Relaxed structures: Im-3m Li(100) on Pnma PtSi(011)

10 cells of Li(100) on 3 of PtSi(011), with [001] along [01-1]; the film is strained by −0.1% and −3.1% in the plane and +3.0% along its normal. The learned potential PET-MAD placed the film on the substrate, for up to three pairs of terminations. DFT then relaxed up to 6 Å on each side of the interface, with the rest of the substrate held and the rest of the film rigid, and the same atoms of each slab alone.

The interface (Li70Pt48Si48), relaxed in r2SCAN+rVV10:
166
Lattice="0 6.9418 0 -16.8318 0 0 0 0 35.84" pbc="T T F"
Si -12.191 3.049 6.501
Si -6.581 3.049 6.501
Si -0.97 3.049 6.501
Si -13.056 6.523 6.506
Si -7.446 6.523 6.506
Si -1.835 6.523 6.506
Pt -14.03 1.65 7.314
Pt -8.42 1.65 7.314
Pt -2.809 1.65 7.314
Pt -11.225 5.12 7.318
Pt -5.614 5.12 7.318
Pt -0.003 5.12 7.318
Pt -13.986 4.506 7.548
Pt -8.376 4.506 7.548
Pt -2.765 4.506 7.548
Pt -11.267 1.035 7.553
Pt -5.656 1.035 7.553
Pt -0.045 1.035 7.553
Si -15.817 3.086 8.279
Si -10.206 3.086 8.279
Si -4.596 3.086 8.279
Si -15.046 6.557 8.283
Si -9.436 6.557 8.283
Si -3.825 6.557 8.283
Si -12.994 1.318 9.431
Si -7.383 1.318 9.431
Si -1.773 1.318 9.431
Si -12.254 4.788 9.434
Si -6.643 4.788 9.434
Si -1.032 4.788 9.434
Pt -14.026 3.368 10.301
Pt -8.416 3.368 10.301
Pt -2.805 3.368 10.301
Pt -11.223 6.839 10.303
Pt -5.612 6.839 10.303
Pt -0.002 6.839 10.303
Pt -16.81 2.785 10.565
Pt -11.199 2.785 10.565
Pt -5.589 2.785 10.565
Pt -14.05 6.256 10.563
Pt -8.439 6.256 10.563
Pt -2.829 6.256 10.563
Si -15.021 1.371 11.438
Si -9.411 1.371 11.438
Si -3.8 1.371 11.438
Si -15.837 4.842 11.438
Si -10.226 4.842 11.438
Si -4.616 4.842 11.438
Si -13.015 3.118 12.498
Si -7.413 3.128 12.5
Si -1.811 3.117 12.5
Si -12.215 6.588 12.502
Si -6.614 6.599 12.502
Si -1.011 6.589 12.5
Pt -0.028 1.705 13.335
Pt -13.998 5.176 13.333
Pt -11.247 1.706 13.358
Pt -5.641 1.71 13.354
Pt -8.386 5.181 13.352
Pt -2.78 5.176 13.356
Pt -14.039 1.125 13.609
Pt -8.441 1.146 13.613
Pt -2.83 1.124 13.646
Pt -16.819 4.596 13.609
Pt -11.196 4.595 13.647
Pt -5.586 4.617 13.613
Si -15.047 3.176 14.489
Si -9.433 3.185 14.543
Si -3.816 3.182 14.503
Si -15.811 6.646 14.489
Si -10.209 6.653 14.504
Si -4.593 6.656 14.542
Si -6.616 1.423 15.637
Si -1.041 1.397 15.592
Si -12.986 4.868 15.591
Si -7.41 4.894 15.636
Si -1.839 4.88 15.65
Si -12.188 1.409 15.651
Pt -8.433 0.015 16.259
Pt 0 3.435 16.286
Pt -5.592 3.486 16.257
Pt -14.026 6.906 16.288
Pt -2.835 0.002 16.384
Pt -11.192 3.474 16.383
Pt -14.013 2.876 16.653
Pt -8.433 2.889 16.741
Pt -2.836 2.888 16.733
Pt -0.014 6.347 16.652
Pt -11.189 6.359 16.734
Pt -5.592 6.36 16.741
Si -15.716 1.439 17.522
Si -15.145 4.909 17.521
Si -10.213 1.506 17.621
Si -4.751 1.609 17.611
Si -3.812 4.975 17.622
Si -9.276 5.078 17.613
Li -1.236 1.398 18.253
Li -12.797 4.883 18.252
Li -12.889 1.061 18.372
Li -6.745 4.05 18.449
Li -1.135 4.528 18.372
Li -7.276 0.559 18.456
Li -3.419 0.115 19.027
Li -10.628 3.589 19.023
Li -3.503 3.179 19.359
Li -10.519 6.653 19.359
Li -15.12 3.068 19.521
Li -15.731 6.539 19.52
Li -8.793 2.037 20.186
Li -5.231 5.493 20.212
Li -5.531 1.773 20.328
Li -8.499 5.235 20.33
Li -11.952 1.982 20.888
Li -2.069 5.458 20.883
Li -1.644 1.949 21.05
Li -12.368 5.412 21.054
Li -14.005 0.431 22.209
Li -0.014 3.91 22.209
Li -7.089 0.192 22.252
Li -6.935 3.66 22.256
Li -10.234 0.208 22.386
Li -3.754 0.355 22.358
Li -3.781 3.678 22.389
Li -10.264 3.819 22.362
Li -0.122 0.166 22.458
Li -13.897 3.634 22.458
Li -15.425 2.004 24.204
Li -12.059 2.004 24.204
Li -8.693 2.004 24.204
Li -5.326 2.004 24.204
Li -1.96 2.004 24.204
Li -15.425 5.475 24.204
Li -12.059 5.475 24.204
Li -8.693 5.475 24.204
Li -5.326 5.475 24.204
Li -1.96 5.475 24.204
Li -13.742 0.273 25.938
Li -10.376 0.273 25.938
Li -7.01 0.273 25.938
Li -3.643 0.273 25.938
Li -0.277 0.273 25.938
Li -13.742 3.744 25.938
Li -10.376 3.744 25.938
Li -7.01 3.744 25.938
Li -3.643 3.744 25.938
Li -0.277 3.744 25.938
Li -15.425 2.015 27.681
Li -12.058 2.015 27.681
Li -8.692 2.015 27.681
Li -5.325 2.015 27.681
Li -1.959 2.015 27.681
Li -15.425 5.486 27.681
Li -12.058 5.486 27.681
Li -8.692 5.486 27.681
Li -5.325 5.486 27.681
Li -1.959 5.486 27.681
Li -13.742 0.282 29.579
Li -10.375 0.282 29.579
Li -7.009 0.282 29.579
Li -3.643 0.282 29.579
Li -0.276 0.282 29.579
Li -13.742 3.753 29.579
Li -10.375 3.753 29.579
Li -7.009 3.753 29.579
Li -3.643 3.753 29.579
Li -0.276 3.753 29.579

The strained slab of Im-3m Li(100) alone (Li70), relaxed in r2SCAN+rVV10:
70
Lattice="0 6.9418 0 -16.8318 0 0 0 0 24" pbc="T T F"
Li -13.741 0.319 6.412
Li -10.375 0.319 6.412
Li -7.009 0.319 6.412
Li -3.642 0.319 6.412
Li -0.276 0.319 6.412
Li -13.741 3.79 6.412
Li -10.375 3.79 6.412
Li -7.009 3.79 6.412
Li -3.642 3.79 6.412
Li -0.276 3.79 6.412
Li -15.424 2.054 8.365
Li -12.058 2.054 8.365
Li -8.692 2.054 8.365
Li -5.325 2.054 8.365
Li -1.959 2.054 8.365
Li -15.424 5.524 8.365
Li -12.058 5.524 8.365
Li -8.692 5.524 8.365
Li -5.325 5.524 8.365
Li -1.959 5.524 8.365
Li -13.741 0.316 10.219
Li -10.375 0.316 10.219
Li -7.009 0.316 10.219
Li -3.642 0.316 10.219
Li -0.276 0.316 10.219
Li -13.741 3.787 10.219
Li -10.375 3.787 10.219
Li -7.009 3.787 10.219
Li -3.642 3.787 10.219
Li -0.276 3.787 10.219
Li -15.424 2.05 12
Li -12.058 2.05 12
Li -8.692 2.05 12
Li -5.325 2.05 12
Li -1.959 2.05 12
Li -15.424 5.521 12
Li -12.058 5.521 12
Li -8.692 5.521 12
Li -5.325 5.521 12
Li -1.959 5.521 12
Li -13.741 0.319 13.734
Li -10.375 0.319 13.734
Li -7.009 0.319 13.734
Li -3.642 0.319 13.734
Li -0.276 0.319 13.734
Li -13.741 3.789 13.734
Li -10.375 3.789 13.734
Li -7.009 3.789 13.734
Li -3.642 3.789 13.734
Li -0.276 3.789 13.734
Li -15.424 2.061 15.476
Li -12.057 2.061 15.476
Li -8.691 2.061 15.476
Li -5.325 2.061 15.476
Li -1.958 2.061 15.476
Li -15.424 5.532 15.476
Li -12.057 5.532 15.476
Li -8.691 5.532 15.476
Li -5.325 5.532 15.476
Li -1.958 5.532 15.476
Li -13.741 0.328 17.375
Li -10.374 0.328 17.375
Li -7.008 0.328 17.375
Li -3.642 0.328 17.375
Li -0.275 0.328 17.375
Li -13.741 3.799 17.375
Li -10.374 3.799 17.375
Li -7.008 3.799 17.375
Li -3.642 3.799 17.375
Li -0.275 3.799 17.375
